Relaxed structures from a DFT study of these cases:
- Sb in place of one Ta atom 0.8 Å below the Si-terminated TaSi2(10-12) surface
- Sb in place of one Ta atom 1.2 Å below the Si-terminated TaSi2(10-12) surface
- Sb in place of one Ta atom 4.2 Å below the Si-terminated TaSi2(10-12) surface

They can include metastable forms, forms that only their symmetry keeps from distorting, and reference structures, such as a clean host or a free molecule. Many lattices were held, and may come from another functional. Learned potentials proposed many of the starting structures, and made any amorphous part.

A slab (1 Sb, 52 Si and 23 Ta atoms), relaxed in rev-vdW-DF2 with the first 24 atoms held:
76
Lattice="9.6002 0 0 0 10.607 0 0 0 23.9" pbc="T T F"
Si 1.147 6.573 5.538
Si 5.947 6.573 5.538
Si 3.547 10.157 5.5
Si 8.347 10.157 5.5
Si 2.4 2.47 5.988
Si 7.2 2.47 5.988
Si 3.654 5.536 6.361
Si 8.454 5.536 6.361
Ta 1.2 9.047 6.38
Ta 6 9.047 6.38
Ta 0 1.433 6.81
Ta 4.8 1.433 6.81
Ta 1.2 4.425 7.24
Ta 6 4.425 7.24
Si 3.654 7.937 7.259
Si 8.454 7.937 7.259
Si 2.4 0.395 7.632
Si 7.2 0.395 7.632
Si 3.547 3.315 8.12
Si 8.347 3.315 8.12
Si 1.147 6.899 8.082
Si 5.947 6.899 8.082
Si 0 9.819 8.569
Si 4.8 9.819 8.569
Si 1.259 2.265 8.922
Si 6.056 2.266 8.922
Ta 3.588 5.795 8.98
Ta 8.397 5.789 8.993
Ta 2.395 8.762 9.418
Ta 7.19 8.78 9.405
Ta 3.598 1.163 9.823
Ta 8.4 1.154 9.819
Si 1.249 4.671 9.821
Si 6.047 4.667 9.832
Si 4.797 7.755 10.23
Si 0.005 7.761 10.255
Si 1.146 0.042 10.7
Si 5.931 0.062 10.703
Si 8.331 3.647 10.69
Si 3.56 3.654 10.658
Si 7.152 6.576 11.137
Si 2.377 6.606 11.161
Ta 1.212 2.545 11.533
Ta 6.008 2.55 11.53
Si 3.644 9.637 11.56
Si 8.434 9.631 11.552
Ta 0.001 5.549 11.947
Ta 4.799 5.547 11.981
Si 3.676 1.437 12.416
Si 8.482 1.448 12.413
Ta 5.994 8.526 12.428
Ta 1.134 8.517 12.543
Si 2.424 4.489 12.754
Si 7.244 4.475 12.938
Si 1.151 0.449 13.198
Si 5.956 0.399 13.272
Si 3.466 7.414 13.341
Si 8.259 7.371 13.292
Si 9.549 3.459 13.715
Si 4.825 3.251 13.809
Ta 3.594 9.908 14.131
Ta 8.373 9.917 14.09
Si 1.28 6.298 14.179
Si 5.953 6.481 14.178
Ta 2.394 2.319 14.464
Ta 7.238 2.282 14.5
Ta 3.615 5.228 14.921
Si 6.017 9.113 15.124
Si 1.234 9.653 15.246
Si 0.054 1.315 15.319
Si 4.915 1.229 15.367
Si 9.435 7.77 15.384
Si 6.151 4.512 15.547
Si 1.227 4.272 15.672
Si 4.141 7.684 15.69
Sb 8.352 3.786 16.835

A slab (1 Sb, 52 Si and 23 Ta atoms), relaxed in rev-vdW-DF2 with the first 24 atoms held:
76
Lattice="9.6002 0 0 0 10.607 0 0 0 23.9" pbc="T T F"
Si 1.147 6.573 5.538
Si 5.947 6.573 5.538
Si 3.547 10.157 5.5
Si 8.347 10.157 5.5
Si 2.4 2.47 5.988
Si 7.2 2.47 5.988
Si 3.654 5.536 6.361
Si 8.454 5.536 6.361
Ta 1.2 9.047 6.38
Ta 6 9.047 6.38
Ta 0 1.433 6.81
Ta 4.8 1.433 6.81
Ta 1.2 4.425 7.24
Ta 6 4.425 7.24
Si 3.654 7.937 7.259
Si 8.454 7.937 7.259
Si 2.4 0.395 7.632
Si 7.2 0.395 7.632
Si 3.547 3.315 8.12
Si 8.347 3.315 8.12
Si 1.147 6.899 8.082
Si 5.947 6.899 8.082
Si 0 9.819 8.569
Si 4.8 9.819 8.569
Si 1.257 2.267 8.928
Si 6.053 2.262 8.932
Ta 3.593 5.79 8.98
Ta 8.394 5.786 8.995
Ta 2.394 8.767 9.419
Ta 7.188 8.776 9.409
Ta 3.598 1.164 9.827
Ta 8.397 1.154 9.815
Si 1.251 4.669 9.817
Si 6.045 4.665 9.834
Si 4.796 7.753 10.223
Si 9.599 7.76 10.233
Si 1.15 0.066 10.696
Si 5.94 0.068 10.707
Si 8.332 3.638 10.687
Si 3.552 3.651 10.674
Si 2.379 6.597 11.143
Si 7.162 6.56 11.153
Ta 1.192 2.559 11.555
Ta 6.005 2.554 11.559
Si 3.654 9.649 11.554
Si 8.445 9.642 11.553
Ta 0.008 5.54 11.939
Ta 4.796 5.55 11.971
Si 8.47 1.445 12.409
Si 3.654 1.454 12.427
Ta 6.006 8.514 12.416
Ta 1.187 8.573 12.438
Si 2.41 4.497 12.769
Si 7.247 4.492 12.954
Si 1.129 0.445 13.238
Si 8.373 7.4 13.249
Si 5.938 0.361 13.3
Si 3.471 7.417 13.314
Si 4.784 3.242 13.818
Si 9.513 3.446 13.754
Si 1.281 6.384 14.134
Ta 3.548 9.895 14.139
Ta 8.363 9.857 14.125
Si 5.889 6.51 14.193
Ta 7.189 2.229 14.462
Ta 2.349 2.318 14.492
Ta 3.609 5.251 14.92
Si 5.993 9.018 15.096
Si 1.166 9.443 15.202
Si 0.034 1.274 15.35
Si 4.872 1.234 15.371
Si 6.341 4.538 15.471
Si 9.282 7.559 15.499
Si 1.231 4.358 15.679
Si 4.031 7.698 15.696
Sb 8.598 5.348 16.899

A slab (1 Sb, 52 Si and 23 Ta atoms), relaxed in rev-vdW-DF2 with the first 24 atoms held:
76
Lattice="9.6002 0 0 0 10.607 0 0 0 23.9" pbc="T T F"
Si 1.147 6.573 5.538
Si 5.947 6.573 5.538
Si 3.547 10.157 5.5
Si 8.347 10.157 5.5
Si 2.4 2.47 5.988
Si 7.2 2.47 5.988
Si 3.654 5.536 6.361
Si 8.454 5.536 6.361
Ta 1.2 9.047 6.38
Ta 6 9.047 6.38
Ta 0 1.433 6.81
Ta 4.8 1.433 6.81
Ta 1.2 4.425 7.24
Ta 6 4.425 7.24
Si 3.654 7.937 7.259
Si 8.454 7.937 7.259
Si 2.4 0.395 7.632
Si 7.2 0.395 7.632
Si 3.547 3.315 8.12
Si 8.347 3.315 8.12
Si 1.147 6.899 8.082
Si 5.947 6.899 8.082
Si 0 9.819 8.569
Si 4.8 9.819 8.569
Si 1.252 2.268 8.932
Si 6.055 2.262 8.923
Ta 3.59 5.787 8.978
Ta 8.392 5.789 8.974
Ta 2.39 8.772 9.412
Ta 7.194 8.764 9.41
Ta 3.599 1.165 9.827
Ta 8.397 1.156 9.837
Si 1.246 4.68 9.825
Si 6.048 4.677 9.822
Si 9.591 7.749 10.227
Si 4.791 7.755 10.216
Si 5.94 0.049 10.707
Si 1.119 0.055 10.693
Si 8.337 3.644 10.711
Si 3.544 3.654 10.686
Si 2.375 6.578 11.146
Si 7.193 6.559 11.17
Ta 5.987 2.532 11.515
Ta 1.18 2.543 11.566
Si 3.668 9.642 11.552
Si 8.452 9.649 11.571
Ta 4.801 5.576 11.939
Ta 0.014 5.553 11.967
Si 3.649 1.442 12.412
Ta 1.192 8.524 12.421
Ta 5.989 8.532 12.403
Si 8.303 1.481 12.514
Si 2.4 4.509 12.783
Si 7.17 4.504 12.816
Si 1.129 0.403 13.219
Si 6.045 0.441 13.309
Si 3.536 7.405 13.267
Si 8.34 7.402 13.312
Si 4.905 3.235 13.814
Si 9.595 3.285 13.787
Ta 3.558 9.874 14.129
Si 6.005 6.429 14.197
Ta 8.382 9.897 14.184
Si 1.205 6.359 14.276
Ta 2.442 2.329 14.479
Ta 3.652 5.218 14.901
Ta 8.399 5.243 14.952
Si 5.975 8.877 15.027
Si 1.22 8.856 15.069
Si 4.778 1.199 15.356
Si 0.786 0.647 15.562
Si 1.192 4.333 15.74
Si 8.779 7.645 15.739
Si 3.853 7.677 15.687
Si 6.015 4.597 15.796
Sb 7.358 1.437 15.972

A slab (1 Sb, 52 Si and 23 Ta atoms), relaxed in rev-vdW-DF2 with the first 24 atoms held:
76
Lattice="9.6002 0 0 0 10.607 0 0 0 23.9" pbc="T T F"
Si 1.147 6.573 5.538
Si 5.947 6.573 5.538
Si 3.547 10.157 5.5
Si 8.347 10.157 5.5
Si 2.4 2.47 5.988
Si 7.2 2.47 5.988
Si 3.654 5.536 6.361
Si 8.454 5.536 6.361
Ta 1.2 9.047 6.38
Ta 6 9.047 6.38
Ta 0 1.433 6.81
Ta 4.8 1.433 6.81
Ta 1.2 4.425 7.24
Ta 6 4.425 7.24
Si 3.654 7.937 7.259
Si 8.454 7.937 7.259
Si 2.4 0.395 7.632
Si 7.2 0.395 7.632
Si 3.547 3.315 8.12
Si 8.347 3.315 8.12
Si 1.147 6.899 8.082
Si 5.947 6.899 8.082
Si 0 9.819 8.569
Si 4.8 9.819 8.569
Si 1.252 2.264 8.927
Si 6.056 2.262 8.918
Ta 3.592 5.789 8.975
Ta 8.39 5.79 8.972
Ta 2.391 8.77 9.407
Ta 7.192 8.765 9.409
Ta 3.604 1.168 9.823
Ta 8.395 1.163 9.844
Si 1.243 4.681 9.819
Si 6.047 4.679 9.823
Si 9.586 7.747 10.223
Si 4.799 7.755 10.233
Si 5.938 0.044 10.726
Si 1.119 0.05 10.685
Si 8.329 3.639 10.712
Si 3.546 3.655 10.686
Si 2.376 6.568 11.143
Si 7.184 6.56 11.17
Ta 5.976 2.534 11.5
Si 3.66 9.643 11.549
Ta 1.181 2.543 11.553
Si 8.456 9.646 11.553
Ta 0.012 5.541 11.959
Ta 4.803 5.564 11.957
Si 3.645 1.441 12.403
Ta 1.187 8.518 12.408
Ta 5.991 8.537 12.442
Si 8.295 1.488 12.56
Si 2.402 4.501 12.781
Si 7.167 4.495 12.822
Si 1.093 0.414 13.18
Si 6.088 0.456 13.319
Si 3.527 7.397 13.27
Si 8.33 7.383 13.314
Si 9.597 3.281 13.78
Si 4.932 3.201 13.854
Ta 3.49 9.871 14.108
Ta 8.403 9.859 14.147
Si 6.011 6.401 14.238
Si 1.199 6.322 14.259
Ta 2.448 2.305 14.482
Ta 3.64 5.204 14.901
Ta 8.41 5.246 14.949
Si 1.24 8.797 15.061
Si 5.766 8.827 15.071
Si 4.836 1.17 15.302
Si 0.86 0.58 15.533
Si 1.177 4.301 15.742
Si 8.791 7.643 15.729
Si 3.641 7.662 15.71
Si 6.019 4.564 15.798
Sb 6.938 0.077 16.553

A slab (1 Sb, 52 Si and 23 Ta atoms), relaxed in rev-vdW-DF2 with the first 24 atoms held:
76
Lattice="9.6002 0 0 0 10.607 0 0 0 23.9" pbc="T T F"
Si 1.147 6.573 5.538
Si 5.947 6.573 5.538
Si 3.547 10.157 5.5
Si 8.347 10.157 5.5
Si 2.4 2.47 5.988
Si 7.2 2.47 5.988
Si 3.654 5.536 6.361
Si 8.454 5.536 6.361
Ta 1.2 9.047 6.38
Ta 6 9.047 6.38
Ta 0 1.433 6.81
Ta 4.8 1.433 6.81
Ta 1.2 4.425 7.24
Ta 6 4.425 7.24
Si 3.654 7.937 7.259
Si 8.454 7.937 7.259
Si 2.4 0.395 7.632
Si 7.2 0.395 7.632
Si 3.547 3.315 8.12
Si 8.347 3.315 8.12
Si 1.147 6.899 8.082
Si 5.947 6.899 8.082
Si 0 9.819 8.569
Si 4.8 9.819 8.569
Si 6.04 2.247 8.95
Si 1.249 2.263 8.929
Ta 3.597 5.793 8.965
Ta 8.374 5.788 8.986
Ta 2.408 8.762 9.431
Ta 7.197 8.779 9.372
Ta 3.6 1.154 9.828
Ta 8.404 1.167 9.818
Si 1.25 4.678 9.817
Si 6.053 4.666 9.839
Si 9.563 7.756 10.21
Si 4.878 7.728 10.361
Si 1.13 0.057 10.718
Si 3.541 3.652 10.684
Si 8.335 3.655 10.668
Si 5.934 10.6 10.757
Si 2.41 6.59 11.153
Si 7.072 6.727 11.164
Ta 1.196 2.556 11.533
Ta 6.01 2.501 11.581
Si 3.701 9.634 11.569
Si 8.42 9.636 11.552
Ta 9.571 5.568 11.938
Ta 4.779 5.525 11.982
Si 3.636 1.44 12.419
Si 8.45 1.421 12.42
Ta 1.173 8.52 12.367
Si 2.355 4.531 12.775
Si 7.181 4.499 12.752
Si 8.291 7.431 13.235
Si 1.158 0.391 13.278
Si 3.52 7.445 13.322
Si 5.952 0.285 13.367
Si 4.79 3.317 13.796
Si 9.579 3.262 13.788
Ta 3.475 9.925 14.12
Ta 8.436 9.894 14.118
Si 1.166 6.417 14.197
Si 5.994 6.282 14.255
Ta 2.385 2.345 14.467
Ta 7.178 2.318 14.475
Ta 8.39 5.236 14.87
Ta 3.549 5.27 14.926
Si 1.146 8.907 15.009
Sb 6.096 8.738 15.191
Si 0.084 1.254 15.333
Si 4.744 1.255 15.383
Si 5.938 4.342 15.743
Si 1.156 4.376 15.682
Si 8.822 7.625 15.661
Si 3.239 7.841 15.835
Si 4.409 9.796 16.822

A slab (1 Sb, 52 Si and 23 Ta atoms), relaxed in rev-vdW-DF2 with the first 24 atoms held:
76
Lattice="9.6002 0 0 0 10.607 0 0 0 23.9" pbc="T T F"
Si 1.147 6.573 5.538
Si 5.947 6.573 5.538
Si 3.547 10.157 5.5
Si 8.347 10.157 5.5
Si 2.4 2.47 5.988
Si 7.2 2.47 5.988
Si 3.654 5.536 6.361
Si 8.454 5.536 6.361
Ta 1.2 9.047 6.38
Ta 6 9.047 6.38
Ta 0 1.433 6.81
Ta 4.8 1.433 6.81
Ta 1.2 4.425 7.24
Ta 6 4.425 7.24
Si 3.654 7.937 7.259
Si 8.454 7.937 7.259
Si 2.4 0.395 7.632
Si 7.2 0.395 7.632
Si 3.547 3.315 8.12
Si 8.347 3.315 8.12
Si 1.147 6.899 8.082
Si 5.947 6.899 8.082
Si 0 9.819 8.569
Si 4.8 9.819 8.569
Si 5.999 2.215 8.933
Si 1.265 2.272 8.932
Ta 3.594 5.807 8.977
Ta 8.386 5.777 9.002
Ta 2.406 8.766 9.426
Ta 7.218 8.756 9.405
Ta 3.588 1.161 9.808
Si 1.299 4.689 9.845
Si 6.002 4.757 9.814
Ta 8.417 1.148 9.86
Si 0.01 7.762 10.226
Si 4.823 7.758 10.229
Si 8.554 3.688 10.65
Si 5.937 10.605 10.633
Si 1.161 0.06 10.736
Si 3.546 3.698 10.677
Si 2.417 6.589 11.175
Si 7.206 6.605 11.168
Ta 1.247 2.568 11.58
Si 3.676 9.649 11.565
Si 8.466 9.641 11.584
Sb 6.333 2.407 11.815
Ta 0.041 5.605 12.011
Ta 4.841 5.617 12.023
Si 3.575 1.422 12.395
Ta 1.212 8.519 12.418
Ta 6.009 8.574 12.426
Si 8.743 1.353 12.579
Si 2.439 4.558 12.836
Si 7.237 4.692 12.906
Si 8.368 7.449 13.32
Si 3.568 7.453 13.314
Si 1.287 0.337 13.44
Si 6.114 0.202 13.782
Si 0.087 3.359 13.849
Si 4.886 3.463 13.974
Ta 3.669 9.917 14.132
Ta 8.499 9.882 14.205
Si 1.239 6.462 14.343
Si 6.028 6.467 14.361
Ta 2.5 2.372 14.499
Ta 7.294 2.376 14.553
Ta 8.471 5.299 15.019
Ta 3.639 5.354 15.008
Si 1.302 8.877 15.074
Si 6.113 8.788 15.16
Si 0.133 1.36 15.393
Si 4.872 1.442 15.389
Si 8.736 7.716 15.742
Si 3.869 7.784 15.74
Si 1.261 4.383 15.768
Si 6.06 4.476 15.866

A slab (1 Sb, 52 Si and 23 Ta atoms), relaxed in rev-vdW-DF2 with the first 24 atoms held:
76
Lattice="9.6002 0 0 0 10.607 0 0 0 23.9" pbc="T T F"
Si 1.147 6.573 5.538
Si 5.947 6.573 5.538
Si 3.547 10.157 5.5
Si 8.347 10.157 5.5
Si 2.4 2.47 5.988
Si 7.2 2.47 5.988
Si 3.654 5.536 6.361
Si 8.454 5.536 6.361
Ta 1.2 9.047 6.38
Ta 6 9.047 6.38
Ta 0 1.433 6.81
Ta 4.8 1.433 6.81
Ta 1.2 4.425 7.24
Ta 6 4.425 7.24
Si 3.654 7.937 7.259
Si 8.454 7.937 7.259
Si 2.4 0.395 7.632
Si 7.2 0.395 7.632
Si 3.547 3.315 8.12
Si 8.347 3.315 8.12
Si 1.147 6.899 8.082
Si 5.947 6.899 8.082
Si 0 9.819 8.569
Si 4.8 9.819 8.569
Si 1.247 2.266 8.936
Ta 3.59 5.788 8.967
Ta 8.383 5.773 8.985
Si 5.995 2.227 9.086
Ta 2.386 8.769 9.403
Ta 7.187 8.787 9.415
Ta 3.576 1.145 9.816
Ta 8.427 1.142 9.818
Si 1.228 4.661 9.82
Si 6.06 4.622 9.853
Si 4.814 7.761 10.193
Si 9.581 7.761 10.211
Si 3.506 3.665 10.625
Si 1.132 0.049 10.731
Si 5.984 0.222 10.688
Si 8.274 3.624 10.69
Si 2.372 6.585 11.122
Si 7.18 6.594 11.142
Si 3.674 9.579 11.526
Ta 1.196 2.551 11.57
Si 8.463 9.662 11.561
Ta 4.789 5.62 11.941
Ta 9.598 5.569 11.962
Si 3.437 1.25 12.4
Si 8.419 1.471 12.437
Ta 1.195 8.511 12.406
Ta 6.008 8.552 12.415
Si 2.341 4.539 12.779
Si 7.277 4.515 12.798
Si 6.041 0.409 13.245
Sb 5.001 3.165 13.182
Si 3.538 7.415 13.279
Si 8.35 7.434 13.277
Si 1.152 0.339 13.399
Si 9.599 3.281 13.829
Ta 3.616 9.849 14.111
Si 6.009 6.374 14.203
Ta 8.379 9.877 14.172
Si 1.245 6.442 14.274
Ta 2.392 2.373 14.506
Ta 7.237 2.283 14.621
Ta 3.643 5.207 14.889
Ta 8.456 5.306 14.95
Si 6.04 8.745 15.085
Si 1.25 8.888 15.058
Si 0.07 1.319 15.377
Si 5.475 0.529 15.589
Si 1.181 4.409 15.72
Si 3.952 7.618 15.699
Si 8.678 7.741 15.693
Si 4.688 2.827 15.832
Si 6.211 4.611 15.956
